Relaxed structures: amorphous Sn63In29Ga8 oxide

A learned potential made each cell by melting and quenching, and DFT then relaxed it at 0 K.

A cell of the glass, with its volume free (Ga3In11O67Sn23), relaxed in r2SCAN+rVV10:
104
Lattice="10.8992 0 0 0 10.8992 0 0 0 10.8992" pbc="T T T"
O 10.709 6.473 0.158
O 0.013 9.434 0.226
O 6.002 9.402 0.234
O 5.403 1.116 0.268
Ga 4.089 9.254 0.26
Sn 1.683 3.4 0.461
O 8.225 7.362 0.474
O 2.809 7.777 0.585
O 3.087 2.076 0.742
O 2.402 5.184 0.704
O 10.22 0.858 0.875
O 5.421 6.976 0.93
Sn 9.481 2.687 1.239
O 8.454 4.402 1.357
O 8.194 10.046 1.465
Sn 6.281 5.1 1.699
Sn 9.358 6.158 1.68
Sn 6.943 8.344 1.694
O 0.517 3.027 2.108
Sn 10.268 9.888 2.131
In 4.488 1.716 2.199
O 4.109 9.153 2.179
O 5.985 3.263 2.342
Sn 3.654 7.072 2.302
O 10.024 7.894 2.512
O 7.469 6.396 2.713
O 2.78 0.666 3.005
O 6.103 0.758 3.144
O 8.723 2.159 3.099
O 4.851 5.68 3.065
O 1.214 9.044 3.218
O 2.107 6.029 3.268
O 0.089 0.55 3.362
O 3.245 3.13 3.485
O 10.207 5.572 3.459
O 6.361 8.509 3.609
Sn 1.457 2.104 3.691
Sn 0.554 7.192 3.788
Sn 3.015 9.78 3.791
Sn 6.863 2.501 3.971
O 9.018 9.752 4.021
O 3.437 7.876 4.323
Sn 9.387 0.743 4.515
Sn 2.917 4.679 4.724
In 6.248 6.644 4.685
In 6.309 10.248 4.689
O 1.057 3.818 4.769
O 7.431 4.206 4.902
In 9.698 4.283 5.025
O 4.286 10.443 5.212
O 5.336 2.332 5.301
O 7.589 1.076 5.37
O 1.742 1.025 5.551
O 10.043 2.274 5.59
O 4.62 5.542 5.572
O 0.023 7.594 5.645
O 7.915 6.978 5.881
In 9.141 8.694 5.957
In 3.738 1.337 6.151
Ga 3.595 7.361 6.15
O 2.193 5.977 6.401
O 5.296 7.932 6.45
O 3.422 3.471 6.537
O 9.833 10.762 6.476
In 5.697 3.831 6.615
O 7.374 9.803 6.582
O 9.547 4.995 6.928
O 2.32 8.594 6.861
Sn 0.359 1.341 6.988
Ga 0.792 7.197 7.371
Sn 8.035 0.735 7.479
O 0.832 3.182 7.507
O 7.529 2.683 7.643
Sn 8.108 6.166 7.742
O 3.693 0.421 8.014
Sn 2.411 4.417 7.973
O 6.301 5.166 8.009
O 9.715 7.604 7.959
In 6.005 9.087 8.035
O 0.997 0.043 8.5
O 9.764 1.557 8.511
In 10.16 3.918 8.647
Sn 2.607 9.612 8.576
O 0.82 5.569 8.662
O 6.532 0.159 8.778
O 5.138 2.797 8.768
O 7.06 7.505 8.916
O 3.378 5.896 9.036
O 1.22 8.122 9.096
O 4.311 8.553 9.241
O 8.471 4.857 9.393
O 2.488 3.025 9.461
Sn 6.936 3.459 9.454
O 8.779 10.129 9.535
In 5.312 6.44 9.625
Sn 3.938 1.534 9.796
Sn 10.496 0.189 9.942
In 9.617 8.094 10.005
Sn 1.727 6.549 10.31
O 3.01 10.563 10.383
O 10.727 3.273 10.57
O 7.957 2.078 10.723
O 5.9 4.656 10.709
Sn 7.158 0.142 10.782

A cell of the glass, with its volume free (Ga3In11O67Sn23), relaxed in r2SCAN+rVV10:
104
Lattice="10.9426 0 0 0 10.9426 0 0 0 10.9426" pbc="T T T"
Sn 6.982 3.172 0.002
O 4.159 10.522 0.136
In 10.874 8.611 0.217
O 0.299 4.308 0.314
O 7.372 5.206 0.302
O 5.167 2.073 0.461
O 4.688 5.841 0.454
Sn 2.718 6.78 0.56
Sn 8.757 0.126 0.828
O 8.142 2.003 1.061
O 0.739 6.85 1.145
Ga 7.896 7.686 1.06
O 2.263 0.852 1.304
Sn 4.277 4.03 1.302
O 9.067 9.088 1.307
O 6.76 10.494 1.314
O 3.891 8.011 1.668
O 2.595 5.15 1.811
Sn 2.879 9.822 1.768
O 6.272 3.723 1.97
O 0.859 9.483 2.049
O 9.441 4.975 2.089
Sn 0.568 5.069 2.209
In 5.71 1.138 2.265
O 7.207 6.774 2.502
O 9.513 0.444 2.772
O 3.905 0.208 3.136
O 3.995 3.05 3.065
Sn 7.702 4.785 3.083
In 5.219 7.081 3.118
O 0.692 3.292 3.168
In 2.256 1.803 3.271
O 5.667 9.004 3.618
Sn 10.789 10.06 3.627
O 2.755 8.952 3.782
O 0.604 6.299 3.907
O 6.541 0.598 4.009
In 10.037 2.214 4.018
O 8.067 2.93 4.051
O 3.645 5.967 4.077
O 9.261 8.777 4.091
O 0.711 0.767 4.327
O 6.06 5.111 4.276
In 7.379 9.602 4.654
Sn 4.327 4.149 4.843
O 8.63 5.65 4.753
Sn 2.327 7.301 4.829
Sn 4.266 9.918 4.81
Sn 9.958 7.068 4.893
O 0.634 8.545 5.317
O 2.623 3.037 5.362
Sn 7.097 1.79 5.489
O 5.159 2.463 5.733
O 8.507 0.221 5.771
O 6.883 7.679 5.834
O 10.125 3.35 5.909
O 4.031 8.074 5.919
O 3.013 10.919 5.941
O 5.833 10.154 6.135
In 7.004 5.683 6.228
O 1.732 6.085 6.335
In 1.034 4.029 6.474
O 4.864 4.957 6.694
O 7.482 3.715 6.786
Sn 2.936 1.615 6.928
O 9.83 7.245 6.872
Sn 5.675 8.475 7.237
O 1.03 1.8 7.281
Sn 0.457 8.48 7.392
O 6.893 1.381 7.5
O 10.433 10.216 7.637
In 5.561 3.09 7.804
Sn 9.221 3.382 7.766
In 3.252 6.073 7.8
Sn 8.3 10.881 7.848
O 2.586 3.983 7.946
O 2.337 8.218 7.941
O 7.662 8.954 8.109
O 9.476 1.504 8.351
O 10.801 4.483 8.392
O 7.596 6.155 8.372
O 4.981 6.987 8.527
O 4.111 1.724 8.555
Ga 8.852 7.525 8.644
O 4.876 9.572 8.798
Sn 0.304 0.699 8.885
O 10.638 7.984 9.145
O 2.218 10.917 9.088
Ga 3.061 9.31 9.24
O 8.517 3.556 9.633
O 5.726 4.076 9.575
Sn 1.502 4.058 9.682
O 2.315 5.945 9.725
O 7.624 0.007 9.854
Sn 6.154 6.089 9.905
O 1.184 2.096 9.983
Sn 3.141 1.369 10.448
Sn 6.003 9.927 10.472
O 9.013 7.088 10.612
O 10.395 10.718 10.555
O 3.105 3.372 10.8
In 9.434 5.079 10.773
O 6.464 7.988 10.8
O 2.216 8.709 10.808

A cell of the glass, with its volume free (Ga3In9O62Sn22), relaxed in r2SCAN+rVV10:
96
Lattice="10.6702 0 0 0 10.6702 0 0 0 10.6702" pbc="T T T"
In 5.349 0.493 0.093
In 9.022 0.482 0.102
Sn 1.667 9.934 0.14
O 6.364 5.341 0.218
O 6.851 8.125 0.251
O 3.906 4.266 0.397
Ga 5.48 6.953 0.38
O 0.803 3.112 0.603
O 6.203 2.466 0.754
O 7.174 10.601 0.966
O 1.839 8.254 1.208
O 8.577 4.2 1.261
O 9.631 9.449 1.338
In 10.601 7.272 1.641
O 1.177 0.409 1.671
O 4.317 0.728 1.912
O 9.135 1.715 1.94
Ga 10.213 3.378 1.854
O 4.517 6.824 1.933
Sn 7.668 8.883 2.016
Sn 4 4.855 2.296
O 8.452 7.036 2.277
Sn 7.305 2.808 2.36
O 10.504 5.308 2.695
In 2.563 1.413 2.845
O 2.364 5.9 2.841
Sn 2.867 7.868 2.925
O 2.735 3.438 2.966
In 10.155 0.065 3.062
O 5.535 4.042 3.207
O 5.98 8.978 3.158
Ga 8.741 5.608 3.387
O 0.734 8.169 3.546
Sn 5.232 0.181 3.636
O 6.709 1.484 3.692
O 0.107 3.008 3.689
O 3.329 9.659 3.698
O 8.591 9.486 3.815
O 7.904 4.05 3.881
Sn 1.369 4.547 4.014
O 1.174 0.549 4.294
O 3.961 7.3 4.53
O 3.777 1.154 4.773
O 9.269 1.134 4.918
O 9.25 6.498 4.964
Sn 6.093 4.209 5.186
In 5.778 8.089 5.226
O 6.603 6.174 5.318
O 1.322 6.008 5.385
Sn 0.138 7.708 5.423
Sn 0.292 1.96 5.55
O 6.054 10.241 5.499
Sn 2.589 10.317 5.549
O 1.8 3.274 5.649
Sn 8.165 10.275 5.642
O 4.065 4.886 5.667
Sn 3.11 6.609 6.203
O 1.903 8.486 6.184
O 10.023 9.492 6.226
O 5.416 2.723 6.413
O 7.839 4.254 6.492
O 7.549 8.407 6.596
Sn 8.157 6.315 6.665
O 1.29 0.626 6.862
In 3.447 3.36 6.985
O 4.614 7.652 7.079
O 7.662 0.953 7.198
O 3.75 10.307 7.229
In 5.542 0.779 7.29
O 10.261 2.651 7.31
O 10.05 7.055 7.312
Sn 8.329 2.756 7.768
O 2.146 6.254 7.959
Sn 0.16 10.067 8.013
O 4.533 4.599 8.47
O 7.595 6.497 8.587
Sn 4.092 8.829 8.607
O 2.16 3.5 8.707
O 5.867 9.796 8.849
In 7.55 8.55 8.906
Sn 0.328 6.595 9.001
O 9.102 9.873 9.026
O 5.066 1.803 9.118
O 7.325 3.842 9.074
O 9.978 4.711 9.059
O 1.138 8.685 9.135
Sn 0.389 2.872 9.365
O 0.694 0.629 9.595
O 9.16 2.124 9.564
Sn 3 5.315 9.559
O 4.132 7.163 9.789
Sn 5.546 3.621 9.922
Sn 8.307 5.301 10.195
O 3.549 10.002 10.18
O 9.558 6.959 10.439
O 1.416 5.951 10.537

A cell of the glass, with its volume free (Ga3In11O67Sn23), relaxed in r2SCAN+rVV10:
104
Lattice="11.0457 0 0 0 11.0457 0 0 0 11.0457" pbc="T T T"
O 1.757 6.541 0.176
O 6.927 7.005 0.19
O 1.795 9.215 0.347
O 7.205 10.66 0.724
O 6.279 4.123 0.777
O 4.6 8.489 0.973
O 2.716 4.068 1.227
O 9.91 9.029 1.16
O 5.29 1.663 1.319
Sn 5.234 10.614 1.363
Sn 9.065 11.003 1.41
O 0.97 1.82 1.494
In 3.151 2.016 1.477
O 8.833 2.039 1.474
In 5.671 5.938 1.543
Sn 2.686 7.809 1.519
Sn 6.993 2.626 1.931
O 3.405 0.082 2.343
O 3.707 6.206 2.546
O 0.861 7.288 2.697
Sn 9.968 8.024 2.877
Sn 2.254 4.866 3.005
O 9.86 0.378 3.243
In 10.983 2.157 3.212
O 0.401 4.297 3.171
O 6.2 7.072 3.208
O 5.732 10.26 3.202
O 7.2 4.284 3.297
O 9.172 6.289 3.351
O 2.935 8.608 3.361
O 8.425 9.276 3.421
O 3.35 3.24 3.542
O 7.035 1.676 3.705
Sn 3.872 10.302 4.134
Ga 6.718 9.061 4.247
O 10.935 9.268 4.225
Sn 7.459 6.062 4.444
In 4.429 6.865 4.563
Sn 1.421 8.106 4.732
O 1.298 1.799 4.848
O 9.84 2.833 4.828
Sn 7.862 3.057 4.832
In 10.404 5.02 4.841
O 2.303 6.16 4.774
O 4.972 8.818 5.041
Sn 9.393 10.408 4.988
O 4.418 0.942 5.321
Sn 3.101 2.545 5.398
O 5.801 5.511 5.506
O 10.782 6.96 5.504
O 7.47 7.789 5.451
O 7.37 10.532 5.474
O 2.539 9.79 5.567
O 8.447 4.841 5.691
O 0.798 4.224 6.211
O 3.648 4.313 6.232
O 10.252 0.557 6.337
Sn 6.056 0.537 6.543
O 7.025 2.373 6.49
Sn 0.243 2.242 6.668
O 3.94 6.987 6.726
O 9.355 9.266 6.794
Sn 2.069 5.684 6.888
O 1.614 7.885 6.854
O 2.28 2.211 7.194
Sn 3.489 8.99 7.265
O 5.449 9.76 7.332
Sn 5.055 5.327 7.403
Sn 10.566 7.693 7.403
In 7.245 8.459 7.379
O 9.732 3.176 7.746
O 8.752 6.993 8.004
O 8.021 0.591 8.213
O 5.31 1.241 8.241
O 0.491 6.067 8.212
O 2.679 10.523 8.323
Sn 7.836 2.763 8.374
In 9.965 10.783 8.374
O 6.06 3.979 8.479
O 3.188 5.293 8.536
O 6.164 6.699 8.514
O 0.311 1.284 8.624
In 3.33 1.492 8.772
O 10.873 8.962 8.964
In 10.458 4.64 9.221
O 3.633 8.346 9.245
O 6.927 8.995 9.433
O 8.404 4.4 9.58
In 6.593 0.045 9.681
Sn 8.035 6.355 9.745
O 7.008 2.117 10.138
O 3.845 3.105 10.137
O 0.98 3.638 10.106
Sn 5.326 7.803 10.136
Ga 2.894 9.994 10.105
Ga 5.644 3.382 10.235
Sn 2.744 4.9 10.454
O 9.889 6.373 10.541
O 4.673 10.631 10.499
O 2.404 0.867 10.597
Sn 0.534 1.645 10.596
O 10.064 0.309 10.712
O 4.489 5.98 10.815
In 0.124 7.993 10.767

A cell of the glass, with its volume free (Ga2In10O64Sn23), relaxed in r2SCAN+rVV10:
99
Lattice="10.8021 0 0 0 10.8021 0 0 0 10.8021" pbc="T T T"
O 0.854 0.755 0.09
Sn 3.667 4.234 0.092
In 8.591 1.062 0.24
Sn 9.381 7.477 0.246
Sn 2.035 7.833 0.166
O 7.076 3.425 0.273
O 4.028 7.895 0.327
O 4.406 10.399 0.279
O 4.475 2.387 0.366
O 9.663 2.842 0.49
O 8.4 5.745 0.488
O 0.376 6.644 0.756
O 5.017 5.275 1.133
O 1.905 3.823 1.366
Sn 8.504 4.056 1.618
O 6.261 8.153 1.602
Sn 4.876 0.909 1.661
O 1.748 9.16 1.678
O 9.142 10.462 1.679
Sn 0.368 10.612 1.842
Ga 4.549 7.102 1.911
Sn 1.074 5.431 2.243
O 2.589 6.717 2.152
O 8.997 7.675 2.411
O 6.48 10.78 2.497
O 3.16 0.825 2.614
O 8.468 2.259 2.718
Sn 7.695 9.182 2.692
O 0.538 1.557 2.893
O 10.119 4.592 2.864
O 5.66 2.291 2.997
In 5.54 4.305 2.977
O 7.606 4.964 3.246
O 3.875 8.648 3.334
O 5.052 6.188 3.49
Sn 2.325 2.256 3.629
O 3.372 3.97 3.629
Sn 1.898 8.266 3.573
O 0.314 9.658 3.638
O 0.503 6.681 3.775
Sn 7.175 1.32 3.936
Sn 9.252 6.424 4.108
In 9.963 2.666 4.161
O 6.704 8.319 4.301
O 8.316 10.389 4.392
Sn 4.824 7.624 4.762
O 0.971 3.254 4.889
O 2.9 6.759 5.097
O 5.937 0.497 5.316
O 8.198 2.429 5.411
O 9.314 8.023 5.38
O 2.821 1.508 5.53
O 5.402 3.528 5.527
In 3.68 4.838 5.522
Sn 10.407 9.685 5.537
O 1.54 8.901 5.628
O 8.961 5.275 5.787
O 10.485 0.895 5.947
Sn 6.874 9.578 5.867
O 4.808 8.931 6.243
O 5.372 6.111 6.272
In 4.718 1.743 6.375
In 7.071 4.368 6.39
Ga 1.912 7.415 6.583
Sn 1.259 2.225 6.693
O 2.562 3.88 7.001
O 0.744 6.102 7.158
O 7.086 8.033 7.158
O 8.047 10.529 7.169
Sn 8.84 1.587 7.297
O 10.251 3.101 7.309
O 10.484 9.351 7.603
Sn 9.755 5.344 7.836
O 3.179 6.837 7.831
Sn 5.153 7.547 7.789
O 7.083 2.438 7.87
O 1.674 0.873 8.195
O 7.838 4.966 8.21
In 8.579 8.762 8.349
O 4.57 1.437 8.364
Sn 2 5.119 8.516
O 5.082 9.361 8.753
O 9.494 7.012 9.02
O 9.556 0.845 9.113
Sn 0.406 10.384 9.197
In 3.507 10.708 9.191
O 5.086 4.209 9.291
O 0.174 4.632 9.29
O 2.085 9.174 9.379
O 2.47 3.343 9.533
O 5.97 7.061 9.529
Sn 5.926 2.352 9.588
In 6.774 5.289 10.042
O 2.593 5.915 10.251
O 7.892 8.881 10.367
O 6.661 0.743 10.534
In 0.72 2.882 10.526
Sn 5.781 8.887 10.588
O 10.618 9.052 10.654

A cell of the glass, with its volume free (Ga3In11O65Sn22), relaxed in r2SCAN+rVV10:
101
Lattice="10.8752 0 0 0 10.8752 0 0 0 10.8752" pbc="T T T"
O 8.841 5.177 0.063
O 8.762 9.213 0.116
Sn 2.454 6.58 0.178
Sn 0.434 1.607 0.294
O 6.598 6.83 0.549
In 6.771 4.793 0.602
O 6.159 9.466 0.561
O 3.254 4.834 0.715
O 2.323 2.158 0.754
O 4.901 1.821 0.884
O 3.709 7.976 0.986
O 9.478 1.161 1.189
Sn 10.442 5.226 1.264
Sn 8.048 10.628 1.309
O 7.533 3.04 1.36
Sn 2.424 9.598 1.429
O 10.838 3.292 1.484
O 10.286 7.147 1.764
Sn 5.612 7.934 1.798
O 1.105 0.378 1.925
O 5.301 4.23 2.248
O 1.797 6.202 2.345
O 3.862 10.488 2.402
O 6.709 0.515 2.517
Sn 6.05 2.413 2.62
Sn 9.142 2.732 2.568
Sn 3.535 5.04 2.726
In 2.795 1.493 2.887
O 1.163 9.019 2.944
O 9.171 9.891 2.885
O 9.342 4.739 2.989
O 4.733 6.724 3.097
O 6.531 8.824 3.349
O 2.333 3.492 3.465
Sn 0.455 7.306 3.599
Sn 0.043 10.708 3.675
O 4.643 1.736 3.89
O 10.039 1.616 4.002
O 7.572 2.809 3.953
In 5.31 10.557 4.016
O 9.391 7.406 4.274
Sn 8.219 9.081 4.523
O 1.831 0.258 4.578
O 3.345 5.516 4.682
O 0.303 5.621 4.832
O 4.026 8.921 4.814
Sn 8.996 5.368 4.915
O 7.062 5.838 4.92
Ga 4.304 7.102 4.867
O 7.206 0.034 5.15
Sn 1.83 4.369 5.237
O 9.939 9.934 5.362
O 1.293 8.105 5.533
In 8.414 1.847 5.597
Sn 2.58 9.764 5.928
O 9.455 3.687 5.969
O 7.122 8.632 6.188
O 1.654 2.741 6.349
O 4.256 0.199 6.35
O 4.85 6.808 6.594
O 9.064 6.478 6.73
Sn 6.929 6.723 6.698
O 1.98 5.502 6.933
In 0.306 6.816 7.041
In 6.346 10.562 7.082
O 4.426 3.742 7.205
O 9.694 1.304 7.254
In 3.314 1.822 7.334
O 6.926 1.755 7.315
O 1.618 0.036 7.429
In 10.185 10.158 7.41
In 0.01 3.05 7.624
O 7.088 5.036 7.743
O 3.092 8.81 7.826
Ga 3.178 4.856 8.137
O 10.62 5.019 8.241
Ga 4.45 7.662 8.24
Sn 6.109 3.33 8.286
O 8.257 10.109 8.34
O 0.274 8.529 8.388
O 6.231 7.373 8.62
Sn 8.783 5.225 8.898
O 5.61 9.817 8.907
O 2.477 3.363 9.018
O 4.637 1.699 9.094
Sn 1.852 9.766 9.136
In 8.592 1.394 9.151
O 3.415 6.397 9.22
O 7.883 3.354 9.302
O 8.786 7.254 9.268
O 10.416 2.451 9.593
Sn 7.324 8.693 9.652
O 5.339 4.188 9.974
O 0.382 10.805 9.997
Sn 5.204 0.229 10.479
O 7.212 0.675 10.51
O 0.639 5.952 10.549
O 3.227 10.439 10.515
Sn 3.744 3.069 10.598
In 10.307 7.886 10.587
O 1.483 8.473 10.814
